Relaxed structures from a DFT study of W in place of Hf at the 180° domain wall on (010) in polar orthorhombic (Pca21) Hf0.5Zr0.5O2

They can include metastable forms and reference structures, such as a clean host or a free molecule. Learned potentials proposed many of the starting structures, and made any amorphous part.

The defect with the wall at one place (Hf35O144WZr36, charge +2), relaxed in r2SCAN+rVV10:
216
Lattice="5.0629 5.2509 0 -5.0629 5.2509 0 -0.0001 0.0004 45.5355" pbc="T T T"
O -3.748 6.333 0.01
O 1.315 6.333 0.01
Hf 0.087 2.573 1.22
Zr -2.4 5.356 1.249
Zr 2.663 5.356 1.25
Hf 0.088 7.824 1.22
O 1.801 1.959 2.236
O 1.801 7.21 2.236
O -0.727 0.838 2.28
O -0.727 6.089 2.28
O -0.833 3.504 2.77
O -3.364 4.542 2.825
O 1.699 4.542 2.825
O -0.833 8.755 2.77
Zr -2.523 2.811 3.886
Zr 2.54 2.811 3.886
Hf 0.006 5.148 3.905
Hf 0.006 10.399 3.905
O -1.233 1.473 4.898
O -3.779 6.489 4.894
O 1.284 6.489 4.894
O -1.233 6.724 4.898
O 1.282 3.872 5.248
O -1.232 4.086 5.246
O 3.831 4.086 5.246
O 1.282 9.124 5.248
Hf 0.02 2.509 6.25
Hf 0.02 7.759 6.25
Zr -2.51 5.447 6.257
Zr 2.553 5.447 6.257
O 1.822 1.981 7.245
O 1.822 7.232 7.245
O -0.7 0.773 7.272
O -0.699 6.024 7.272
O -0.695 3.394 7.931
O -0.695 8.645 7.931
O -3.236 4.609 7.958
O 1.826 4.609 7.958
Zr -2.508 2.821 8.93
Zr 2.555 2.821 8.93
Hf 0.021 5.131 8.937
Hf 0.021 10.382 8.937
O -1.241 1.458 9.96
O -3.788 6.494 9.957
O 1.275 6.494 9.957
O -1.241 6.708 9.96
O 1.289 3.855 10.308
O -1.228 4.1 10.303
O 3.835 4.1 10.303
O 1.289 9.106 10.308
Hf 0.003 2.518 11.282
Zr -2.528 5.43 11.305
Zr 2.535 5.43 11.304
Hf 0.003 7.769 11.282
O -0.858 0.889 12.446
O 1.674 1.896 12.388
O -0.858 6.14 12.447
O 1.674 7.147 12.388
O -0.733 3.466 12.912
O -0.733 8.717 12.912
O -3.267 4.571 12.962
O 1.797 4.571 12.961
Zr -2.391 2.716 13.932
Zr -2.391 7.967 13.931
Hf -4.976 5.187 13.967
Hf 0.087 5.187 13.966
O -1.272 1.472 15.222
O 1.324 3.681 15.188
O -1.19 4.171 15.226
O 3.872 4.171 15.227
O -1.273 6.723 15.223
O 1.324 8.933 15.189
O -3.827 6.382 15.261
O 1.236 6.383 15.26
Hf -0.012 2.686 16.383
Zr -2.582 5.139 16.399
Zr 2.48 5.139 16.399
Hf -0.013 7.936 16.383
O -1.741 3.283 17.453
O 0.784 4.429 17.49
O -1.742 8.534 17.455
O 0.788 9.677 17.494
O 0.796 1.791 18.039
O 0.794 7.042 18.038
O -1.733 5.924 18.082
O 3.331 5.926 18.079
Hf 0.009 0.102 19.072
Hf 0.007 5.35 19.073
Zr -2.526 7.69 19.053
Zr 2.534 7.693 19.05
O 1.267 3.781 20.122
O -1.249 4 20.126
O 3.816 4.004 20.123
O 1.265 9.035 20.133
O -1.297 1.378 20.48
O -3.846 6.406 20.491
O 1.219 6.409 20.484
O -1.296 6.628 20.486
Hf -0.014 2.732 21.421
Zr -2.546 5.048 21.429
Zr 2.521 5.056 21.419
Hf -0.013 7.987 21.421
O -1.811 3.267 22.481
O 0.717 4.457 22.491
O -1.815 8.524 22.47
O 0.717 9.702 22.536
O 0.657 1.857 23.179
O -1.865 5.878 23.19
O 3.204 5.884 23.193
O 0.658 7.109 23.165
Hf -0.056 0.117 24.132
Hf -0.039 5.352 24.092
Zr -2.588 7.678 24.087
Zr 2.467 7.669 24.107
O 1.223 3.784 25.171
O -1.284 3.987 25.154
O 3.765 3.991 25.167
O 1.215 9.034 25.267
O 1.17 6.38 25.523
O -1.332 6.612 25.519
O -3.893 6.402 25.591
O 3.711 6.624 25.551
Hf -0.07 2.743 26.466
Zr 2.473 5.038 26.473
Zr -2.535 5.064 26.451
Hf -0.079 7.927 26.464
O -1.893 3.277 27.499
O -1.876 8.494 27.485
O 0.685 4.43 27.572
O 0.555 9.798 27.704
O 0.714 7.101 28.143
O 3.326 5.848 28.245
O -1.861 5.904 28.175
O 0.536 1.805 28.252
Zr -2.622 7.686 29.14
W -0.063 0.127 29.206
Hf -0.066 5.391 29.192
Zr 2.487 7.705 29.192
O 3.799 4.14 30.099
O 1.143 9.084 30.109
O 1.219 3.76 30.206
O -1.333 4.045 30.177
O -3.922 6.291 30.425
O -1.266 1.389 30.508
O 1.205 6.441 30.534
O -1.356 6.71 30.516
Hf -0.065 2.794 31.585
Zr -2.577 5.072 31.604
Zr 2.465 5.094 31.601
Hf -0.043 8.009 31.581
O -1.866 3.286 32.5
O 0.661 4.518 32.547
O -1.846 8.559 32.474
O 0.681 9.745 32.529
O 0.76 1.838 33.13
O -1.785 5.938 33.211
O 3.265 5.944 33.214
O 0.718 7.119 33.194
Hf 0.001 0.145 34.264
Hf -0.001 5.402 34.288
Zr -2.527 7.708 34.256
Zr 2.522 7.705 34.286
O 1.23 3.82 35.185
O -1.291 4.025 35.187
O 3.776 4.024 35.179
O 1.226 9.078 35.195
O -1.24 1.389 35.575
O -3.79 6.463 35.554
O 1.274 6.462 35.584
O -1.248 6.645 35.578
Hf -0.001 2.778 36.614
Zr -2.539 5.08 36.626
Zr 2.533 5.071 36.626
Hf -0.004 8.03 36.619
O -1.826 3.284 37.541
O -1.825 8.534 37.543
O 0.698 4.523 37.567
O 0.694 9.776 37.569
O 0.731 1.877 38.24
O 0.723 7.133 38.249
O -1.793 5.923 38.273
O 3.269 5.924 38.272
Hf 0.015 0.146 39.308
Hf 0.016 5.395 39.306
Zr -2.516 7.707 39.305
Zr 2.546 7.709 39.303
O 1.252 3.818 40.255
O -1.262 4.03 40.255
O 3.8 4.03 40.255
O 1.252 9.071 40.256
O -1.229 1.406 40.618
O -3.775 6.442 40.616
O 1.288 6.441 40.617
O -1.229 6.656 40.62
Hf 0.032 2.758 41.652
Zr -2.503 5.092 41.671
Zr 2.56 5.092 41.671
Hf 0.032 8.008 41.652
O -1.708 3.33 42.66
O -4.241 4.441 42.706
O 0.822 4.441 42.705
O -1.707 8.581 42.66
O 0.787 1.833 43.249
O 0.787 7.084 43.25
O -1.74 5.933 43.288
O 3.324 5.934 43.286
Hf -0.01 0.083 44.342
Hf -0.01 5.333 44.343
Zr -2.577 7.791 44.323
Zr 2.485 7.791 44.323
O -1.201 1.562 45.511
O 1.26 3.785 45.494
O -1.25 4.112 45.521
O 3.813 4.112 45.52
O -1.201 6.813 45.512
O 1.26 9.036 45.494

The defect with the wall at one place (Hf35O144WZr36, charge +2), relaxed in r2SCAN+rVV10:
216
Lattice="5.0629 5.2509 0 -5.0629 5.2509 0 -0.0001 0.0004 45.5355" pbc="T T T"
O 1.222 3.779 0.022
O -3.923 6.331 0.027
O 1.14 6.331 0.026
O 1.221 9.03 0.02
O -1.286 4.119 0.061
O 3.777 4.12 0.063
Hf -0.038 2.565 1.182
Zr -2.529 5.363 1.199
Zr 2.532 5.363 1.199
Hf -0.039 7.816 1.182
O 1.693 1.968 2.254
O -0.833 6.073 2.29
O 4.225 6.076 2.295
O 1.692 7.22 2.253
O -0.842 3.461 2.838
O -0.844 8.711 2.838
O -3.379 4.576 2.879
O 1.686 4.579 2.882
Zr -2.58 2.808 3.849
Zr 2.479 2.811 3.852
Hf -0.054 5.152 3.873
Hf -0.055 10.399 3.871
O 1.201 1.246 4.922
O -1.311 1.467 4.933
O 1.203 6.501 4.925
O -1.313 6.721 4.922
O 1.25 3.873 5.285
O -1.264 4.093 5.284
O 3.801 4.096 5.292
O 1.252 9.123 5.28
Hf -0.032 2.514 6.22
Zr -2.567 5.445 6.218
Zr 2.5 5.453 6.228
Hf -0.032 7.769 6.22
O -0.762 0.799 7.336
O 1.77 1.977 7.27
O -0.762 6.044 7.29
O 1.765 7.233 7.28
O -0.702 3.391 7.965
O -3.248 4.617 7.992
O 1.82 4.623 7.99
O -0.702 8.644 7.978
Zr -2.511 2.83 8.906
Zr 2.544 2.822 8.886
Hf -0.006 5.148 8.892
Hf 0.012 10.383 8.932
O -3.809 6.508 9.967
O 1.24 6.513 9.954
O -1.267 6.716 9.97
O -1.259 1.467 10.067
O 1.289 3.888 10.318
O -1.213 4.121 10.323
O 3.85 4.098 10.391
O 1.309 9.127 10.35
Hf 0.035 2.574 11.264
Zr 2.491 5.435 11.251
Zr -2.517 5.462 11.273
Hf 0.026 7.757 11.266
O 1.831 2.005 12.285
O 1.848 7.223 12.299
O -0.73 6.07 12.371
O -0.599 0.701 12.505
O -0.759 3.398 12.943
O 1.816 4.595 12.974
O -3.371 4.651 13.045
O -0.582 8.695 13.052
Zr 2.577 2.813 13.941
Zr -2.532 2.795 13.993
Hf 0.021 5.109 13.991
W 0.019 10.373 14.006
O -1.188 1.416 14.909
O -3.844 6.359 14.9
O 1.289 6.455 14.977
O -1.263 6.741 15.006
O 3.878 4.208 15.226
O 1.311 3.79 15.316
O -1.249 4.06 15.334
O 1.221 9.111 15.308
Hf -0.002 2.491 16.382
Zr -2.51 5.406 16.401
Zr 2.533 5.428 16.405
Hf 0.02 7.706 16.385
O -0.725 0.755 17.329
O 1.801 1.942 17.274
O -0.705 5.982 17.347
O 1.821 7.214 17.3
O -0.804 8.662 17.93
O -0.762 3.381 17.994
O -3.31 4.556 18.014
O 1.741 4.562 18.011
Zr -2.567 2.795 19.086
Zr 2.482 2.792 19.057
Hf -0.044 5.098 19.088
Hf -0.045 10.356 19.065
O -1.27 1.422 19.995
O -3.821 6.477 19.979
O 1.246 6.475 19.987
O -1.274 6.681 19.985
O 1.203 3.855 20.378
O -1.319 4.038 20.384
O 3.745 4.037 20.354
O 1.195 9.112 20.376
Hf -0.041 2.471 21.419
Zr -2.577 5.429 21.427
Zr 2.495 5.42 21.427
Hf -0.044 7.722 21.415
O 1.78 1.966 22.343
O 1.781 7.216 22.341
O -0.742 5.977 22.367
O 4.324 5.975 22.369
O -0.769 3.367 23.05
O -0.776 8.623 23.041
O -3.314 4.576 23.073
O 1.748 4.577 23.074
Zr -2.591 2.791 24.104
Zr 2.47 2.793 24.106
Hf -0.062 5.105 24.107
Hf -0.06 10.355 24.109
O -1.297 1.43 25.056
O -3.846 6.471 25.055
O 1.217 6.471 25.055
O -1.297 6.682 25.055
O 1.183 3.845 25.421
O -1.334 4.059 25.417
O 3.729 4.058 25.417
O 1.183 9.094 25.419
Hf -0.078 2.492 26.453
Zr -2.606 5.408 26.471
Zr 2.457 5.408 26.471
Hf -0.077 7.743 26.453
O 1.661 1.92 27.46
O -0.868 6.059 27.506
O 4.195 6.059 27.506
O 1.662 7.17 27.46
O -0.833 3.416 28.051
O -3.37 4.567 28.087
O 1.693 4.568 28.088
O -0.833 8.667 28.05
Zr -2.533 2.71 29.124
Zr 2.53 2.71 29.124
Hf -0.037 5.167 29.143
Hf -0.037 10.417 29.143
O -1.309 1.464 30.296
O 1.154 3.688 30.312
O -1.362 4.167 30.346
O 3.701 4.167 30.346
O -3.862 6.389 30.322
O 1.201 6.389 30.322
O -1.309 6.715 30.296
O 1.154 8.939 30.312
Hf -0.135 2.677 31.556
Zr -2.71 5.145 31.585
Zr 2.353 5.145 31.585
Hf -0.135 7.928 31.556
O -1.85 3.29 32.572
O 0.678 4.413 32.615
O -1.85 8.541 32.572
O 0.678 9.664 32.615
O 0.783 1.747 33.108
O 0.783 6.998 33.108
O -1.749 5.957 33.163
O 3.314 5.957 33.163
Hf -0.054 0.102 34.242
Hf -0.054 5.353 34.242
Zr -2.588 7.69 34.223
Zr 2.475 7.69 34.223
O 1.185 3.778 35.234
O -1.332 4.011 35.23
O 3.731 4.011 35.23
O 1.185 9.029 35.234
O -3.879 6.415 35.583
O 1.184 6.415 35.583
O -1.33 6.628 35.585
O 3.733 6.628 35.585
Hf -0.069 2.742 36.586
Zr -2.601 5.054 36.593
Zr 2.462 5.054 36.593
Hf -0.069 7.993 36.586
O -1.871 3.269 37.581
O 0.65 4.478 37.608
O -1.871 8.52 37.581
O 0.65 9.729 37.608
O 0.645 1.856 38.267
O -1.876 5.892 38.294
O 3.187 5.892 38.294
O 0.646 7.107 38.267
Hf -0.07 0.119 39.273
Hf -0.07 5.37 39.273
Zr -2.604 7.68 39.266
Zr 2.459 7.68 39.266
O 1.192 3.793 40.295
O -1.324 4.007 40.292
O 3.739 4.007 40.293
O 1.192 9.044 40.295
O -1.338 1.394 40.644
O -3.884 6.402 40.639
O 1.179 6.402 40.639
O -1.338 6.645 40.644
Hf -0.052 2.732 41.617
Zr -2.584 5.071 41.64
Zr 2.478 5.071 41.64
Hf -0.052 7.983 41.617
O -1.724 3.353 42.723
O -1.724 8.604 42.724
O 0.808 4.36 42.783
O 0.808 9.611 42.782
O 0.682 1.783 43.248
O 0.683 7.034 43.247
O -1.848 5.929 43.297
O 3.215 5.929 43.298
Zr 2.339 2.534 44.266
Hf -0.137 5.314 44.302
Hf 4.926 5.314 44.303
Zr 2.34 7.785 44.266
O -1.374 1.569 45.524
O -1.374 6.821 45.522

The defect with the wall at one place (Hf35O144WZr36, charge +2), relaxed in r2SCAN+rVV10:
216
Lattice="5.0629 5.2509 0 -5.0629 5.2509 0 -0.0001 0.0004 45.5355" pbc="T T T"
O -1.247 4.108 0.007
O 3.816 4.108 0.007
O -3.802 6.336 0.011
O 1.261 6.336 0.011
Hf 0.052 2.568 1.197
Zr -2.44 5.355 1.221
Zr 2.623 5.355 1.221
Hf 0.052 7.819 1.197
O 1.772 1.962 2.236
O 1.773 7.213 2.236
O -0.755 0.823 2.275
O -0.755 6.074 2.275
O -0.82 3.476 2.796
O -3.352 4.557 2.846
O 1.711 4.557 2.846
O -0.82 8.727 2.796
Zr -2.538 2.807 3.867
Zr 2.525 2.807 3.867
Hf -0.009 5.143 3.885
Hf -0.009 10.394 3.885
O -1.259 1.464 4.904
O -3.805 6.489 4.902
O 1.258 6.489 4.902
O -1.259 6.715 4.905
O 1.276 3.866 5.257
O -1.239 4.085 5.255
O 3.824 4.085 5.256
O 1.276 9.117 5.257
Hf 0.002 2.506 6.231
Zr -2.529 5.44 6.238
Zr 2.534 5.44 6.238
Hf 0.002 7.758 6.231
O -0.733 0.782 7.289
O 1.789 1.965 7.261
O -0.733 6.033 7.289
O 1.79 7.217 7.26
O -0.702 3.391 7.933
O -0.701 8.642 7.934
O -3.244 4.603 7.962
O 1.819 4.603 7.961
Zr -2.507 2.815 8.908
Zr 2.556 2.814 8.908
Hf 0.02 5.13 8.916
Hf 0.021 10.383 8.918
O -1.251 1.466 9.988
O -3.797 6.477 9.987
O 1.265 6.478 9.981
O -1.252 6.715 9.988
O 1.296 3.827 10.309
O -1.224 4.119 10.297
O 3.839 4.119 10.296
O 1.296 9.08 10.311
Hf -0.005 2.523 11.275
Zr -2.536 5.415 11.302
Zr 2.526 5.418 11.299
Hf -0.004 7.774 11.272
O 1.55 1.812 12.479
O -0.976 6.216 12.528
O 4.085 6.215 12.528
O 1.558 7.071 12.466
O -0.776 3.524 12.868
O -3.299 4.511 12.939
O 1.758 4.511 12.928
O -0.77 8.779 12.866
Zr -2.364 2.692 13.89
Hf -4.955 5.207 13.934
Hf 0.101 5.197 13.937
Zr -2.356 7.946 13.885
O 1.368 3.644 15.183
O -1.147 4.168 15.222
O 3.92 4.175 15.216
O 1.365 8.898 15.198
O -1.308 1.487 15.254
O -3.87 6.329 15.32
O 1.201 6.337 15.294
O -1.308 6.736 15.252
Hf 0.006 2.672 16.369
Zr -2.564 5.11 16.39
Zr 2.508 5.125 16.376
Hf 0.001 7.924 16.365
O -1.694 3.296 17.486
O 0.842 4.384 17.505
O -1.702 8.554 17.468
O -4.219 4.377 17.564
O 0.789 7.019 18.029
O 0.783 1.774 18.056
O -1.736 5.934 18.066
O 3.327 5.933 18.078
Hf -0.003 5.319 19.027
Zr -2.556 7.705 19.013
Zr 2.495 7.696 19.034
Hf -0.02 0.089 19.075
O 1.246 3.753 20.145
O -1.262 4.011 20.125
O 3.787 4.014 20.139
O 1.239 9.003 20.245
O -1.329 6.627 20.448
O -3.891 6.377 20.533
O 1.173 6.356 20.456
O 3.714 6.644 20.485
Hf -0.059 2.732 21.424
Zr 2.484 5.046 21.428
Zr -2.52 5.07 21.406
Hf -0.071 7.911 21.418
O -1.864 3.284 22.469
O 0.714 4.423 22.539
O -1.847 8.5 22.451
O 0.585 9.794 22.675
O -1.83 5.914 23.122
O 0.747 7.093 23.09
O 0.564 1.801 23.205
O 3.355 5.853 23.197
Hf -0.049 5.388 24.145
Zr -2.607 7.691 24.093
Zr 2.503 7.708 24.149
W -0.047 0.125 24.162
O -1.317 4.05 25.14
O 3.815 4.143 25.062
O 1.16 9.077 25.077
O 1.235 3.757 25.171
O -3.911 6.289 25.383
O -1.256 1.393 25.469
O 1.215 6.438 25.492
O -1.346 6.713 25.474
Hf -0.054 2.795 26.543
Hf -0.032 8.008 26.538
Zr -2.566 5.071 26.56
Zr 2.477 5.095 26.557
O -1.835 8.559 27.436
O -1.854 3.287 27.462
O 0.671 4.518 27.509
O 0.691 9.745 27.491
O 0.766 1.839 28.093
O -1.779 5.938 28.172
O 3.271 5.943 28.177
O 0.725 7.12 28.156
Hf 0.007 0.145 29.221
Hf 0.005 5.403 29.245
Zr -2.521 7.707 29.212
Zr 2.528 7.704 29.242
O 1.236 3.822 30.146
O -1.284 4.023 30.147
O 3.783 4.021 30.139
O 1.233 9.08 30.154
O -1.238 1.386 30.538
O -3.788 6.465 30.517
O 1.277 6.465 30.547
O -1.245 6.642 30.541
Hf 0 2.781 31.569
Zr -2.538 5.077 31.58
Zr 2.534 5.068 31.58
Hf -0.003 8.033 31.573
O -1.835 3.278 32.494
O 0.689 4.53 32.52
O -1.833 8.528 32.496
O 0.685 9.783 32.522
O 0.721 1.883 33.208
O -1.803 5.917 33.24
O 3.259 5.918 33.239
O 0.713 7.139 33.216
Hf 0.017 0.152 34.266
Hf 0.018 5.402 34.264
Zr -2.514 7.7 34.262
Zr 2.547 7.702 34.259
O 1.257 3.833 35.194
O -1.259 4.014 35.194
O 3.804 4.014 35.194
O 1.257 9.085 35.195
O -1.234 1.384 35.59
O -3.78 6.465 35.589
O 1.283 6.464 35.589
O -1.234 6.633 35.592
Hf 0.014 2.778 36.598
Zr -2.517 5.071 36.607
Zr 2.545 5.071 36.607
Hf 0.015 8.028 36.598
O -1.813 3.279 37.548
O -1.813 8.53 37.548
O -4.354 4.519 37.575
O 0.709 4.519 37.575
O 0.717 1.884 38.258
O -1.804 5.912 38.285
O 3.26 5.913 38.285
O 0.717 7.135 38.258
Hf 0.012 0.143 39.29
Hf 0.012 5.394 39.29
Zr -2.52 7.703 39.285
Zr 2.542 7.703 39.285
O 1.258 3.818 40.265
O -1.257 4.023 40.263
O 3.806 4.023 40.263
O 1.258 9.069 40.265
O -1.243 1.403 40.627
O -3.79 6.436 40.624
O 1.273 6.436 40.624
O -1.243 6.654 40.627
Hf 0.025 2.755 41.632
Hf 0.025 8.006 41.632
Zr -2.509 5.088 41.65
Zr 2.554 5.087 41.65
O -1.698 3.338 42.675
O -4.23 4.421 42.726
O 0.833 4.421 42.726
O -1.698 8.589 42.675
O 0.759 1.825 43.251
O -1.768 5.931 43.29
O 3.295 5.931 43.29
O 0.759 7.076 43.251
Hf -0.043 0.078 44.321
Zr 2.449 2.54 44.297
Hf -0.042 5.329 44.321
Zr 2.449 7.791 44.297
O -1.255 1.56 45.512
O 1.263 3.788 45.517
O -1.255 6.811 45.512
O 1.263 9.039 45.517

The defect with the wall at one place (Hf35O144WZr36, charge +2), relaxed in r2SCAN+rVV10:
216
Lattice="5.0629 5.2509 0 -5.0629 5.2509 0 -0.0001 0.0004 45.5355" pbc="T T T"
O -1.255 4.104 0.004
O 3.808 4.104 0.004
O -3.811 6.332 0.008
O 1.252 6.332 0.008
Hf 0.042 2.559 1.197
Zr -2.454 5.346 1.219
Zr 2.608 5.346 1.219
Hf 0.042 7.81 1.197
O 1.763 1.95 2.235
O 1.763 7.201 2.235
O -0.763 0.806 2.271
O -0.763 6.057 2.271
O -0.833 3.458 2.8
O -3.364 4.547 2.85
O 1.699 4.547 2.85
O -0.833 8.709 2.8
Zr -2.558 2.795 3.869
Zr 2.505 2.795 3.869
Hf -0.03 5.127 3.885
Hf -0.03 10.377 3.885
O -1.283 1.444 4.902
O -3.829 6.477 4.899
O 1.234 6.477 4.899
O -1.283 6.695 4.902
O 1.252 3.855 5.262
O -1.262 4.064 5.26
O 3.801 4.064 5.26
O 1.252 9.106 5.262
Hf -0.022 2.486 6.23
Zr -2.552 5.426 6.236
Zr 2.511 5.426 6.236
Hf -0.022 7.737 6.23
O 1.786 1.961 7.245
O 1.786 7.212 7.245
O -0.734 5.998 7.272
O 4.329 5.998 7.271
O -0.723 3.359 7.949
O -0.723 8.61 7.949
O -3.264 4.597 7.977
O 1.8 4.597 7.977
Zr -2.557 2.804 8.914
Zr 2.506 2.804 8.914
Hf -0.027 5.1 8.922
Hf -0.027 10.35 8.922
O -1.3 1.415 9.946
O -3.845 6.487 9.944
O 1.216 6.488 9.944
O -1.301 6.666 9.947
O 1.247 3.852 10.331
O 3.795 4.05 10.331
O -1.268 4.05 10.328
O 1.248 9.104 10.332
Hf -0.038 2.476 11.26
Zr -2.567 5.419 11.267
Zr 2.495 5.419 11.268
Hf -0.036 7.728 11.261
O 1.743 1.93 12.32
O -0.775 6.013 12.344
O 4.29 6.012 12.346
O 1.75 7.187 12.313
O -0.723 3.36 12.987
O -3.262 4.582 13.024
O 1.801 4.58 13.018
O -0.717 8.609 12.994
Zr -2.53 2.79 13.94
Zr 2.535 2.783 13.941
Hf -0.006 5.101 13.948
Hf 0.001 10.356 13.95
O 1.228 6.446 15.045
O -1.286 1.448 15.055
O -3.833 6.432 15.073
O -1.294 6.69 15.055
O -1.247 4.106 15.342
O 3.819 4.104 15.344
O 1.272 3.779 15.353
O 1.28 9.032 15.377
Hf -0.04 2.502 16.328
Zr 2.499 5.389 16.324
Hf -0.043 7.749 16.317
Zr -2.572 5.366 16.359
O 1.429 1.721 17.611
O -1.079 6.229 17.603
O 3.977 6.217 17.621
O 1.441 6.976 17.578
O -0.852 3.52 17.89
O 1.706 4.417 17.922
O -0.806 8.783 17.906
O -3.351 4.447 18.012
Zr -2.422 2.661 18.943
Hf 0.105 5.188 18.915
Zr -2.387 7.941 18.898
Hf -4.981 5.225 18.978
O 1.36 3.636 20.232
O -1.141 4.174 20.234
O -1.36 1.506 20.333
O 3.894 4.185 20.255
O 1.157 6.308 20.306
O -1.36 6.721 20.29
O 1.348 8.886 20.336
O -3.929 6.311 20.433
Hf -0.032 2.694 21.417
Zr -2.513 5.135 21.39
Zr 2.471 5.121 21.436
Hf -0.065 7.868 21.393
O -1.773 3.322 22.491
O -1.758 8.543 22.467
O 0.808 4.403 22.565
O -4.371 4.538 22.701
O -1.702 5.981 23.042
O 0.882 7.048 22.999
O 3.467 5.9 23.137
O 0.68 1.791 23.157
W 0.011 0.125 24.146
Hf 0.004 5.393 24.123
Zr -2.562 7.732 24.065
Zr 2.557 7.737 24.127
O -1.276 4.091 25.139
O 3.854 4.185 25.054
O 1.2 9.063 25.085
O 1.278 3.761 25.179
O -1.21 1.43 25.444
O -3.862 6.288 25.356
O -1.305 6.745 25.442
O 1.254 6.44 25.463
Hf -0.018 2.813 26.538
Zr 2.513 5.12 26.549
Hf 0.004 8.016 26.531
Zr -2.528 5.092 26.554
O -1.789 8.585 27.432
O -1.808 3.314 27.464
O -4.328 4.506 27.488
O 0.72 4.533 27.511
O 0.816 1.848 28.074
O 0.778 7.128 28.14
O -1.726 5.966 28.154
O 3.321 5.97 28.162
Hf 0.042 0.159 29.21
Hf 0.041 5.419 29.238
Zr -2.486 7.727 29.2
Zr 2.565 7.722 29.234
O 1.268 3.835 30.142
O -1.252 4.043 30.143
O 3.815 4.041 30.133
O 1.264 9.093 30.15
O -1.206 1.403 30.531
O -3.755 6.48 30.506
O 1.309 6.48 30.539
O -1.214 6.661 30.531
Hf 0.03 2.796 31.563
Zr -2.51 5.093 31.573
Zr 2.564 5.083 31.573
Hf 0.026 8.048 31.567
O -1.806 3.293 32.489
O -4.349 4.547 32.517
O 0.718 4.544 32.516
O -1.805 8.543 32.492
O 0.747 1.895 33.202
O -1.777 5.933 33.233
O 3.284 5.933 33.233
O 0.738 7.152 33.211
Hf 0.038 0.164 34.26
Hf 0.04 5.414 34.258
Zr -2.493 7.713 34.255
Zr 2.569 7.715 34.252
O 1.276 3.844 35.191
O -1.239 4.027 35.19
O 3.824 4.026 35.19
O 1.276 9.096 35.192
O -1.216 1.395 35.586
O -3.761 6.476 35.584
O 1.302 6.475 35.585
O -1.216 6.645 35.587
Hf 0.031 2.789 36.594
Zr -2.501 5.081 36.602
Zr 2.561 5.081 36.601
Hf 0.032 8.039 36.593
O -1.798 3.289 37.545
O -1.798 8.54 37.545
O -4.338 4.528 37.573
O 0.725 4.528 37.573
O 0.728 1.892 38.255
O -1.792 5.922 38.282
O 3.271 5.922 38.281
O 0.727 7.143 38.255
Hf 0.02 0.15 39.286
Hf 0.02 5.401 39.286
Zr -2.512 7.711 39.279
Zr 2.55 7.711 39.28
O 1.263 3.823 40.264
O -1.251 4.03 40.262
O 3.812 4.03 40.262
O 1.263 9.074 40.264
O -1.239 1.41 40.625
O -3.785 6.442 40.622
O 1.278 6.442 40.622
O -1.239 6.661 40.625
Hf 0.028 2.76 41.63
Zr -2.506 5.091 41.646
Zr 2.557 5.091 41.646
Hf 0.028 8.011 41.63
O -1.694 3.344 42.677
O -4.226 4.423 42.727
O 0.837 4.423 42.727
O -1.694 8.595 42.677
O 0.756 1.827 43.25
O 0.756 7.078 43.25
O -1.77 5.937 43.287
O 3.293 5.937 43.287
Hf -0.051 0.076 44.318
Zr 2.445 2.541 44.294
Hf -0.051 5.327 44.318
Zr 2.445 7.792 44.294
O -1.266 1.555 45.514
O 1.256 3.783 45.523
O -1.266 6.806 45.514
O 1.256 9.034 45.523
